Relaxed structures from a DFT study of H2Se adsorbed on bare NiSi(010), in the setting Pnma, whose b is the shortest axis

They can include metastable forms and reference structures, such as a clean host or a free molecule. Learned potentials proposed many of the starting structures, and made any amorphous part.

A slab (H2Ni40SeSi40), relaxed in r2SCAN+rVV10 with the first 32 atoms held:
83
Lattice="10.1792 0 0 0 11.0949 0 0 0 24" pbc="T T F"
Si 4.181 0.468 5
Si 9.271 0.468 5
Si 1.636 2.305 5
Si 6.726 2.305 5
Ni 5.048 3.819 5
Ni 10.138 3.819 5
Ni 2.503 4.502 5
Ni 7.593 4.502 5
Si 4.181 6.016 5
Si 9.271 6.016 5
Si 1.636 7.853 5
Si 6.726 7.853 5
Ni 5.048 9.367 5
Ni 10.138 9.367 5
Ni 2.503 10.049 5
Ni 7.593 10.049 5
Ni 2.586 1.046 6.674
Ni 7.676 1.046 6.674
Ni 0.041 1.728 6.674
Ni 5.131 1.728 6.674
Si 3.453 3.242 6.674
Si 8.543 3.242 6.674
Si 0.908 5.079 6.674
Si 5.998 5.079 6.674
Ni 2.586 6.593 6.674
Ni 7.676 6.593 6.674
Ni 0.041 7.276 6.674
Ni 5.131 7.276 6.674
Si 3.453 8.79 6.674
Si 8.543 8.79 6.674
Si 0.908 10.627 6.674
Si 5.998 10.627 6.674
Si 4.172 5.856 8.207
Si 9.272 5.857 8.206
Si 1.639 8.008 8.2
Si 6.729 8.01 8.205
Ni 10.105 9.452 8.331
Si 4.166 0.559 8.414
Si 9.257 0.556 8.411
Si 1.614 2.207 8.414
Si 6.726 2.212 8.423
Ni 5.037 3.728 8.36
Ni 10.118 3.733 8.362
Ni 2.459 4.4 8.381
Ni 7.571 4.407 8.371
Ni 5.02 9.459 8.36
Ni 2.484 10.136 8.38
Ni 7.573 10.138 8.364
Ni 0.04 7.263 9.635
Ni 5.132 7.256 9.649
Ni 2.564 6.6 9.653
Ni 7.679 6.622 9.654
Si 5.974 5.16 9.915
Si 3.428 8.701 9.92
Si 8.536 8.736 9.928
Si 0.825 5.142 9.986
Ni 2.532 1.087 10.227
Ni 7.654 1.104 10.24
Ni 0.006 1.655 10.213
Ni 5.095 1.674 10.22
Si 3.521 3.315 10.154
Si 8.646 3.347 10.204
Si 0.899 10.534 10.16
Si 6.052 10.554 10.172
Si 1.58 2.787 11.534
Ni 2.486 4.913 11.506
Ni 7.555 4.934 11.516
Ni 5.015 8.941 11.521
Si 4.135 0.021 11.604
Si 6.677 2.755 11.587
Ni 4.983 4.186 11.614
Si 4.273 6.408 11.604
Si 9.332 6.47 11.581
Si 1.748 7.477 11.607
Si 6.818 7.477 11.607
Ni 10.101 8.915 11.561
Ni 2.424 9.707 11.585
Ni 7.533 9.696 11.621
Si 9.242 0.034 11.706
Ni 10.064 4.238 11.82
H 9.003 2.152 13.697
Se 9.393 3.543 14.038
H 0.453 3.052 14.683

A slab (H2Ni40SeSi40), relaxed in r2SCAN+rVV10 with the first 32 atoms held:
83
Lattice="10.1792 0 0 0 11.0949 0 0 0 24" pbc="T T F"
Si 4.181 0.468 5
Si 9.271 0.468 5
Si 1.636 2.305 5
Si 6.726 2.305 5
Ni 5.048 3.819 5
Ni 10.138 3.819 5
Ni 2.503 4.502 5
Ni 7.593 4.502 5
Si 4.181 6.016 5
Si 9.271 6.016 5
Si 1.636 7.853 5
Si 6.726 7.853 5
Ni 5.048 9.367 5
Ni 10.138 9.367 5
Ni 2.503 10.049 5
Ni 7.593 10.049 5
Ni 2.586 1.046 6.674
Ni 7.676 1.046 6.674
Ni 0.041 1.728 6.674
Ni 5.131 1.728 6.674
Si 3.453 3.242 6.674
Si 8.543 3.242 6.674
Si 0.908 5.079 6.674
Si 5.998 5.079 6.674
Ni 2.586 6.593 6.674
Ni 7.676 6.593 6.674
Ni 0.041 7.276 6.674
Ni 5.131 7.276 6.674
Si 3.453 8.79 6.674
Si 8.543 8.79 6.674
Si 0.908 10.627 6.674
Si 5.998 10.627 6.674
Si 4.179 5.847 8.191
Si 9.265 5.832 8.187
Si 1.637 8.031 8.193
Si 6.72 8.029 8.184
Si 4.172 0.578 8.438
Si 9.254 0.565 8.408
Si 1.623 2.207 8.416
Si 6.713 2.195 8.427
Ni 5.033 3.72 8.37
Ni 10.111 3.716 8.388
Ni 2.469 4.4 8.359
Ni 7.556 4.385 8.376
Ni 5.012 9.472 8.352
Ni 10.103 9.477 8.372
Ni 7.573 10.148 8.373
Ni 2.483 10.153 8.378
Ni 2.584 6.614 9.618
Ni 7.669 6.614 9.598
Ni 0.037 7.254 9.596
Ni 5.126 7.263 9.617
Si 0.879 5.17 9.909
Si 5.97 5.162 9.905
Si 3.425 8.717 9.912
Si 8.514 8.7 9.904
Ni 2.543 1.093 10.231
Ni 7.659 1.074 10.222
Ni 10.173 1.694 10.194
Si 3.521 3.305 10.167
Si 8.503 3.275 10.212
Si 0.902 10.575 10.194
Si 6.047 10.561 10.169
Ni 5.113 1.674 10.271
Ni 2.489 4.932 11.484
Ni 7.535 4.954 11.5
Ni 5.028 8.938 11.497
Ni 10.087 8.905 11.496
Si 4.14 0.029 11.619
Si 1.576 2.772 11.564
Ni 4.99 4.194 11.601
Ni 10.044 4.181 11.572
Si 4.28 6.423 11.586
Si 9.344 6.42 11.562
Si 6.818 7.437 11.582
Si 1.728 7.471 11.569
Ni 2.429 9.704 11.592
Ni 7.533 9.67 11.598
Si 9.238 0.06 11.738
Si 6.676 2.675 11.777
H 7.022 2.125 13.121
Se 9.849 0.902 13.802
H 9.682 10.702 14.483

A slab (H2Ni40SeSi40), relaxed in r2SCAN+rVV10 with the first 32 atoms held:
83
Lattice="10.1792 0 0 0 11.0949 0 0 0 24" pbc="T T F"
Si 4.181 0.468 5
Si 9.271 0.468 5
Si 1.636 2.305 5
Si 6.726 2.305 5
Ni 5.048 3.819 5
Ni 10.138 3.819 5
Ni 2.503 4.502 5
Ni 7.593 4.502 5
Si 4.181 6.016 5
Si 9.271 6.016 5
Si 1.636 7.853 5
Si 6.726 7.853 5
Ni 5.048 9.367 5
Ni 10.138 9.367 5
Ni 2.503 10.049 5
Ni 7.593 10.049 5
Ni 2.586 1.046 6.674
Ni 7.676 1.046 6.674
Ni 0.041 1.728 6.674
Ni 5.131 1.728 6.674
Si 3.453 3.242 6.674
Si 8.543 3.242 6.674
Si 0.908 5.079 6.674
Si 5.998 5.079 6.674
Ni 2.586 6.593 6.674
Ni 7.676 6.593 6.674
Ni 0.041 7.276 6.674
Ni 5.131 7.276 6.674
Si 3.453 8.79 6.674
Si 8.543 8.79 6.674
Si 0.908 10.627 6.674
Si 5.998 10.627 6.674
Si 6.701 2.294 8.335
Ni 10.125 3.768 8.348
Ni 2.489 4.469 8.328
Si 4.186 5.965 8.291
Si 9.261 5.952 8.292
Si 1.626 7.908 8.286
Si 6.721 7.917 8.295
Ni 7.586 10.091 8.345
Si 4.173 0.504 8.373
Si 9.295 0.494 8.361
Si 1.63 2.262 8.387
Ni 5.035 3.792 8.357
Ni 7.576 4.468 8.375
Ni 5.035 9.407 8.363
Ni 10.118 9.396 8.353
Ni 2.498 10.084 8.35
Ni 7.677 1.073 9.941
Ni 2.579 6.584 9.854
Ni 7.671 6.631 9.906
Ni 0.028 7.253 9.869
Ni 5.143 7.272 9.908
Si 0.888 5.105 9.961
Si 5.976 5.139 9.986
Si 3.438 8.73 9.963
Si 8.526 8.792 9.991
Si 0.913 10.635 10.039
Ni 2.586 1.076 10.135
Ni 0.029 1.68 10.142
Ni 5.128 1.709 10.088
Si 8.566 3.211 10.075
Si 3.476 3.26 10.055
Si 6.005 10.644 10.083
Ni 2.466 4.636 11.521
Ni 7.568 4.606 11.476
Ni 10.139 9.228 11.463
Ni 4.989 9.267 11.485
Ni 2.447 9.906 11.518
Si 1.643 2.517 11.624
Si 6.722 2.475 11.615
Ni 5.005 3.94 11.552
Ni 10.1 3.931 11.554
Si 4.2 6.091 11.629
Si 9.312 6.071 11.606
Si 1.669 7.739 11.607
Si 6.789 7.907 11.602
Ni 7.626 10.055 11.625
Si 4.145 0.32 11.729
Si 9.596 0.309 11.976
H 0.32 0.596 13.143
Se 7.539 0.847 13.109
H 4.375 0.933 13.074

A slab (H2Ni40SeSi40), relaxed in rev-vdW-DF2 with the first 32 atoms held:
83
Lattice="10.2708 0 0 0 11.1947 0 0 0 24.216" pbc="T T F"
Si 4.219 0.472 5.045
Si 9.354 0.472 5.045
Si 1.651 2.326 5.045
Si 6.787 2.326 5.045
Ni 5.093 3.853 5.045
Ni 10.229 3.853 5.045
Ni 2.526 4.543 5.045
Ni 7.661 4.543 5.045
Si 4.219 6.07 5.045
Si 9.354 6.07 5.045
Si 1.651 7.924 5.045
Si 6.787 7.924 5.045
Ni 5.093 9.451 5.045
Ni 10.229 9.451 5.045
Ni 2.526 10.139 5.045
Ni 7.661 10.139 5.045
Ni 2.609 1.055 6.734
Ni 7.745 1.055 6.734
Ni 0.041 1.744 6.734
Ni 5.177 1.744 6.734
Si 3.484 3.271 6.734
Si 8.62 3.271 6.734
Si 0.916 5.125 6.734
Si 6.052 5.125 6.734
Ni 2.609 6.652 6.734
Ni 7.745 6.652 6.734
Ni 0.041 7.341 6.734
Ni 5.177 7.341 6.734
Si 3.484 8.869 6.734
Si 8.62 8.869 6.734
Si 0.916 10.723 6.734
Si 6.052 10.723 6.734
Si 4.184 5.901 8.272
Si 9.348 5.889 8.253
Si 1.653 8.084 8.274
Si 6.76 8.098 8.256
Ni 10.216 3.759 8.427
Ni 7.621 4.442 8.399
Ni 5.054 9.572 8.441
Ni 10.2 9.554 8.43
Ni 7.632 10.241 8.449
Si 4.193 0.603 8.523
Si 9.317 0.563 8.466
Si 1.635 2.215 8.493
Si 6.766 2.209 8.515
Ni 5.069 3.744 8.464
Ni 2.476 4.42 8.466
Ni 2.509 10.24 8.456
Ni 2.574 6.656 9.747
Ni 7.738 6.687 9.665
Ni 0.041 7.298 9.676
Ni 5.161 7.313 9.713
Si 6.039 5.202 9.966
Si 3.458 8.783 9.99
Si 8.614 8.783 9.968
Si 0.832 5.158 10.089
Ni 0.006 1.704 10.22
Si 8.666 3.381 10.207
Si 3.554 3.333 10.287
Si 0.907 10.664 10.265
Si 6.118 10.676 10.263
Ni 2.561 1.113 10.353
Ni 7.743 1.123 10.374
Ni 5.17 1.688 10.384
Ni 2.517 4.937 11.614
Ni 7.607 5.101 11.593
Ni 5.079 9.045 11.579
Ni 10.188 8.964 11.598
Si 4.174 0.034 11.738
Si 1.535 2.808 11.685
Ni 5.106 4.193 11.701
Si 4.346 6.411 11.702
Si 9.45 6.52 11.665
Si 6.868 7.532 11.668
Si 1.785 7.572 11.713
Ni 2.452 9.81 11.669
Ni 7.615 9.755 11.678
Si 9.336 0.044 11.797
Si 6.904 2.801 11.844
Ni 10.03 4.21 11.899
H 9.793 0.591 13.141
Se 8.508 3.293 13.707
H 9.202 1.954 13.809

A slab (H2Ni40SeSi40), relaxed in vdW-DF2 with the first 32 atoms held:
83
Lattice="10.5823 0 0 0 11.5342 0 0 0 24.9504" pbc="T T F"
Si 4.347 0.486 5.198
Si 9.638 0.486 5.198
Si 1.701 2.396 5.198
Si 6.992 2.396 5.198
Ni 5.248 3.97 5.198
Ni 10.54 3.97 5.198
Ni 2.602 4.68 5.198
Ni 7.894 4.68 5.198
Si 4.347 6.254 5.198
Si 9.638 6.254 5.198
Si 1.701 8.164 5.198
Si 6.992 8.164 5.198
Ni 5.248 9.738 5.198
Ni 10.54 9.738 5.198
Ni 2.602 10.447 5.198
Ni 7.894 10.447 5.198
Ni 2.688 1.087 6.938
Ni 7.98 1.087 6.938
Ni 0.043 1.796 6.938
Ni 5.334 1.796 6.938
Si 3.59 3.37 6.938
Si 8.881 3.37 6.938
Si 0.944 5.28 6.938
Si 6.236 5.28 6.938
Ni 2.688 6.854 6.938
Ni 7.98 6.854 6.938
Ni 0.043 7.564 6.938
Ni 5.334 7.564 6.938
Si 3.59 9.138 6.938
Si 8.881 9.138 6.938
Si 0.944 11.048 6.938
Si 6.236 11.048 6.938
Si 4.317 0.468 8.644
Si 1.648 2.415 8.641
Si 4.301 6.222 8.639
Si 9.606 6.216 8.636
Si 1.669 8.189 8.64
Si 6.955 8.199 8.628
Si 9.604 0.479 8.656
Si 6.968 2.415 8.651
Ni 5.252 3.989 8.65
Ni 10.537 3.996 8.659
Ni 2.591 4.641 8.68
Ni 7.903 4.64 8.684
Ni 5.251 9.774 8.67
Ni 10.542 9.772 8.654
Ni 2.608 10.418 8.662
Ni 7.897 10.428 8.662
Ni 2.654 1.133 10.348
Ni 7.938 6.91 10.337
Ni 0.009 7.513 10.333
Ni 7.963 1.157 10.404
Ni 0.02 1.738 10.418
Ni 5.306 1.75 10.385
Si 3.629 3.334 10.39
Si 0.922 5.295 10.45
Si 6.241 5.329 10.371
Ni 2.638 6.892 10.372
Ni 5.297 7.512 10.357
Si 3.602 9.082 10.387
Si 8.91 9.098 10.38
Si 0.963 11.072 10.399
Si 6.272 11.101 10.406
Si 8.977 3.361 10.456
Ni 5.223 4.021 11.929
Ni 2.599 4.67 11.917
Ni 7.863 4.7 11.898
Ni 10.522 9.728 11.929
Ni 5.226 9.751 11.904
Ni 2.583 10.411 11.92
Ni 7.874 10.399 11.926
Si 1.717 2.538 12.014
Si 6.963 2.55 12.044
Si 9.591 6.23 12.046
Si 6.973 8.263 12.05
Si 9.628 0.327 12.082
Si 4.33 0.359 12.056
Si 4.336 6.167 12.068
Si 1.696 8.261 12.073
Ni 10.525 4.063 12.157
H 9.31 2.235 14.57
Se 9.94 3.584 14.704
H 0.597 2.968 15.27

A slab (H2Ni40SeSi40), relaxed in RPBE with the first 32 atoms held:
83
Lattice="10.3644 0 0 0 11.2968 0 0 0 24.4368" pbc="T T F"
Si 4.257 0.476 5.091
Si 9.44 0.476 5.091
Si 1.666 2.347 5.091
Si 6.848 2.347 5.091
Ni 5.14 3.889 5.091
Ni 10.322 3.889 5.091
Ni 2.549 4.584 5.091
Ni 7.731 4.584 5.091
Si 4.257 6.125 5.091
Si 9.44 6.125 5.091
Si 1.666 7.996 5.091
Si 6.848 7.996 5.091
Ni 5.14 9.537 5.091
Ni 10.322 9.537 5.091
Ni 2.549 10.232 5.091
Ni 7.731 10.232 5.091
Ni 2.633 1.065 6.795
Ni 7.816 1.065 6.795
Ni 0.042 1.759 6.795
Ni 5.224 1.759 6.795
Si 3.516 3.301 6.795
Si 8.699 3.301 6.795
Si 0.924 5.171 6.795
Si 6.107 5.171 6.795
Ni 2.633 6.713 6.795
Ni 7.816 6.713 6.795
Ni 0.042 7.408 6.795
Ni 5.224 7.408 6.795
Si 3.516 8.95 6.795
Si 8.699 8.95 6.795
Si 0.924 10.82 6.795
Si 6.107 10.82 6.795
Si 4.242 5.937 8.336
Si 9.436 5.936 8.332
Si 1.668 8.18 8.327
Si 6.846 8.181 8.331
Ni 5.125 3.781 8.519
Ni 10.297 3.784 8.527
Ni 2.497 4.46 8.543
Ni 7.705 4.464 8.535
Ni 10.285 9.644 8.489
Ni 5.105 9.651 8.514
Ni 2.528 10.337 8.533
Ni 7.706 10.339 8.524
Si 4.242 0.586 8.569
Si 9.422 0.58 8.561
Si 1.642 2.234 8.563
Si 6.844 2.237 8.573
Ni 2.603 6.727 9.778
Ni 7.812 6.746 9.777
Ni 0.033 7.392 9.755
Ni 5.217 7.386 9.773
Si 6.077 5.264 10.075
Si 3.484 8.854 10.08
Si 8.681 8.883 10.082
Si 0.834 5.246 10.155
Ni 2.576 1.117 10.421
Ni 7.784 1.13 10.435
Ni 5.186 1.699 10.422
Ni 10.362 1.673 10.41
Si 3.599 3.388 10.362
Si 8.842 3.436 10.425
Si 0.948 10.715 10.356
Si 6.164 10.737 10.369
Si 1.58 2.887 11.686
Ni 2.534 5.048 11.704
Ni 7.695 5.066 11.714
Ni 10.288 9.046 11.746
Ni 5.101 9.069 11.721
Si 6.806 2.851 11.751
Ni 5.083 4.303 11.835
Si 4.362 6.556 11.793
Si 9.502 6.625 11.754
Si 1.785 7.577 11.796
Si 6.937 7.577 11.79
Ni 2.475 9.839 11.811
Ni 7.665 9.828 11.832
Si 4.199 11.289 11.788
Si 9.391 11.283 11.837
Ni 10.262 4.388 12.08
H 9.092 2.648 14.426
Se 9.744 3.984 14.484
H 0.612 3.367 15.056

A slab (H2Ni40SeSi40), relaxed in rev-vdW-DF2 with the first 32 atoms held:
83
Lattice="10.2708 0 0 0 11.1947 0 0 0 24.216" pbc="T T F"
Si 4.219 0.472 5.045
Si 9.354 0.472 5.045
Si 1.651 2.326 5.045
Si 6.787 2.326 5.045
Ni 5.093 3.853 5.045
Ni 10.229 3.853 5.045
Ni 2.526 4.543 5.045
Ni 7.661 4.543 5.045
Si 4.219 6.07 5.045
Si 9.354 6.07 5.045
Si 1.651 7.924 5.045
Si 6.787 7.924 5.045
Ni 5.093 9.451 5.045
Ni 10.229 9.451 5.045
Ni 2.526 10.139 5.045
Ni 7.661 10.139 5.045
Ni 2.609 1.055 6.734
Ni 7.745 1.055 6.734
Ni 0.041 1.744 6.734
Ni 5.177 1.744 6.734
Si 3.484 3.271 6.734
Si 8.62 3.271 6.734
Si 0.916 5.125 6.734
Si 6.052 5.125 6.734
Ni 2.609 6.652 6.734
Ni 7.745 6.652 6.734
Ni 0.041 7.341 6.734
Ni 5.177 7.341 6.734
Si 3.484 8.869 6.734
Si 8.62 8.869 6.734
Si 0.916 10.723 6.734
Si 6.052 10.723 6.734
Si 4.219 5.907 8.271
Si 9.341 5.939 8.291
Si 1.629 8.075 8.26
Si 6.765 8.081 8.29
Ni 10.205 3.769 8.442
Ni 2.494 4.436 8.436
Ni 7.636 4.444 8.433
Ni 10.186 9.538 8.395
Ni 2.51 10.222 8.424
Si 4.199 0.566 8.473
Si 9.313 0.58 8.499
Si 1.624 2.237 8.476
Si 6.772 2.216 8.508
Ni 5.078 3.76 8.452
Ni 5.045 9.563 8.466
Ni 7.626 10.235 8.477
Ni 2.61 6.669 9.683
Ni 5.152 7.325 9.749
Ni 7.739 6.685 9.758
Ni 0.041 7.335 9.776
Si 0.902 5.199 9.984
Si 6.037 5.208 9.993
Si 3.412 8.804 10.042
Si 8.615 8.814 10.009
Ni 2.607 1.09 10.245
Si 8.687 3.319 10.246
Si 0.964 10.642 10.174
Ni 0.042 1.679 10.33
Ni 5.141 1.715 10.267
Si 3.455 3.31 10.27
Si 6.014 10.698 10.307
Ni 7.711 1.102 10.371
Ni 7.652 4.918 11.592
Ni 2.474 4.979 11.604
Ni 5.019 9.066 11.615
Si 6.727 2.76 11.71
Ni 5.01 4.178 11.655
Ni 10.189 4.191 11.684
Si 4.326 6.41 11.706
Si 9.448 6.412 11.732
Si 1.772 7.463 11.671
Si 6.864 7.636 11.679
Ni 10.216 8.931 11.689
Ni 7.623 9.866 11.668
Si 9.417 0.075 11.797
Si 1.623 2.675 11.843
Ni 2.36 9.782 11.811
Si 4.091 0.094 11.871
H 4.453 0.744 13.18
H 2.022 2.1 13.178
Se 0.634 10.409 13.438

A slab (H2Ni40SeSi40), relaxed in vdW-DF2 with the first 32 atoms held:
83
Lattice="10.5823 0 0 0 11.5342 0 0 0 24.9504" pbc="T T F"
Si 4.347 0.486 5.198
Si 9.638 0.486 5.198
Si 1.701 2.396 5.198
Si 6.992 2.396 5.198
Ni 5.248 3.97 5.198
Ni 10.54 3.97 5.198
Ni 2.602 4.68 5.198
Ni 7.894 4.68 5.198
Si 4.347 6.254 5.198
Si 9.638 6.254 5.198
Si 1.701 8.164 5.198
Si 6.992 8.164 5.198
Ni 5.248 9.738 5.198
Ni 10.54 9.738 5.198
Ni 2.602 10.447 5.198
Ni 7.894 10.447 5.198
Ni 2.688 1.087 6.938
Ni 7.98 1.087 6.938
Ni 0.043 1.796 6.938
Ni 5.334 1.796 6.938
Si 3.59 3.37 6.938
Si 8.881 3.37 6.938
Si 0.944 5.28 6.938
Si 6.236 5.28 6.938
Ni 2.688 6.854 6.938
Ni 7.98 6.854 6.938
Ni 0.043 7.564 6.938
Ni 5.334 7.564 6.938
Si 3.59 9.138 6.938
Si 8.881 9.138 6.938
Si 0.944 11.048 6.938
Si 6.236 11.048 6.938
Si 4.346 6.187 8.61
Si 9.587 6.218 8.613
Si 1.667 8.236 8.569
Si 6.945 8.224 8.623
Ni 10.534 9.791 8.649
Si 4.318 0.491 8.656
Si 9.605 0.512 8.691
Si 1.671 2.386 8.667
Si 6.968 2.386 8.671
Ni 5.263 3.976 8.669
Ni 10.539 3.964 8.658
Ni 2.609 4.61 8.685
Ni 7.898 4.626 8.667
Ni 5.236 9.809 8.716
Ni 2.607 10.45 8.655
Ni 7.897 10.452 8.681
Ni 2.666 6.875 10.16
Si 0.918 5.372 10.292
Ni 7.948 6.924 10.313
Ni 0.011 7.545 10.265
Ni 5.292 7.53 10.323
Si 8.881 9.094 10.35
Ni 2.69 1.13 10.436
Ni 5.313 1.756 10.406
Si 8.938 3.312 10.418
Si 6.255 5.359 10.353
Si 3.519 9.062 10.38
Si 1.004 11.044 10.388
Ni 7.955 1.156 10.451
Si 3.589 3.3 10.463
Si 6.228 11.131 10.478
Ni 0.048 1.693 10.551
Ni 2.54 4.788 11.806
Ni 5.17 9.693 11.844
Ni 5.205 4.088 11.89
Ni 10.519 4.103 11.876
Ni 7.915 4.741 11.859
Ni 10.566 9.545 11.903
Ni 7.901 10.407 11.901
Si 6.954 2.644 12.034
Si 4.302 6.237 12.037
Si 6.967 8.273 12.022
Si 4.221 0.275 12.147
Si 1.677 2.612 12.124
Si 9.669 6.247 12.063
Si 1.748 7.98 12.058
Ni 2.474 10.26 12.087
Si 9.718 0.261 12.183
H 4.52 0.993 13.423
H 2.01 2.042 13.459
Se 0.666 10.894 13.813

A slab (H2Ni40SeSi40), relaxed in RPBE with the first 32 atoms held:
83
Lattice="10.3644 0 0 0 11.2968 0 0 0 24.4368" pbc="T T F"
Si 4.257 0.476 5.091
Si 9.44 0.476 5.091
Si 1.666 2.347 5.091
Si 6.848 2.347 5.091
Ni 5.14 3.889 5.091
Ni 10.322 3.889 5.091
Ni 2.549 4.584 5.091
Ni 7.731 4.584 5.091
Si 4.257 6.125 5.091
Si 9.44 6.125 5.091
Si 1.666 7.996 5.091
Si 6.848 7.996 5.091
Ni 5.14 9.537 5.091
Ni 10.322 9.537 5.091
Ni 2.549 10.232 5.091
Ni 7.731 10.232 5.091
Ni 2.633 1.065 6.795
Ni 7.816 1.065 6.795
Ni 0.042 1.759 6.795
Ni 5.224 1.759 6.795
Si 3.516 3.301 6.795
Si 8.699 3.301 6.795
Si 0.924 5.171 6.795
Si 6.107 5.171 6.795
Ni 2.633 6.713 6.795
Ni 7.816 6.713 6.795
Ni 0.042 7.408 6.795
Ni 5.224 7.408 6.795
Si 3.516 8.95 6.795
Si 8.699 8.95 6.795
Si 0.924 10.82 6.795
Si 6.107 10.82 6.795
Si 4.26 5.925 8.32
Si 9.441 5.955 8.341
Si 1.655 8.181 8.312
Si 6.834 8.196 8.335
Ni 5.125 3.773 8.543
Ni 10.3 3.784 8.524
Ni 2.512 4.459 8.519
Ni 7.703 4.463 8.521
Ni 10.273 9.638 8.472
Ni 5.085 9.669 8.548
Ni 2.533 10.331 8.507
Si 4.247 0.585 8.558
Si 9.413 0.599 8.587
Si 1.651 2.24 8.564
Si 6.846 2.217 8.598
Ni 7.696 10.351 8.565
Ni 2.632 6.731 9.719
Ni 7.807 6.744 9.764
Ni 0.042 7.403 9.808
Ni 5.193 7.397 9.764
Si 0.903 5.253 10.07
Si 6.076 5.276 10.068
Si 3.43 8.88 10.132
Si 8.684 8.88 10.09
Si 0.97 10.732 10.279
Ni 2.631 1.096 10.367
Ni 5.184 1.723 10.389
Si 3.479 3.338 10.381
Si 8.78 3.355 10.361
Si 6.063 10.781 10.427
Ni 7.781 1.108 10.5
Ni 0.044 1.689 10.453
Ni 7.715 5.03 11.681
Ni 2.5 5.062 11.703
Si 1.792 7.499 11.736
Si 6.938 7.631 11.739
Ni 5.066 9.076 11.723
Si 6.787 2.843 11.761
Ni 5.047 4.263 11.764
Ni 10.284 4.264 11.807
Si 4.363 6.529 11.768
Si 9.544 6.51 11.797
Ni 10.301 8.954 11.804
Ni 7.685 9.901 11.784
Si 9.511 0.014 11.895
Ni 2.365 9.839 11.933
Si 4.134 0.045 11.977
Si 1.643 2.73 11.953
H 4.516 0.658 13.3
H 2.042 2.195 13.305
Se 0.591 10.457 13.582
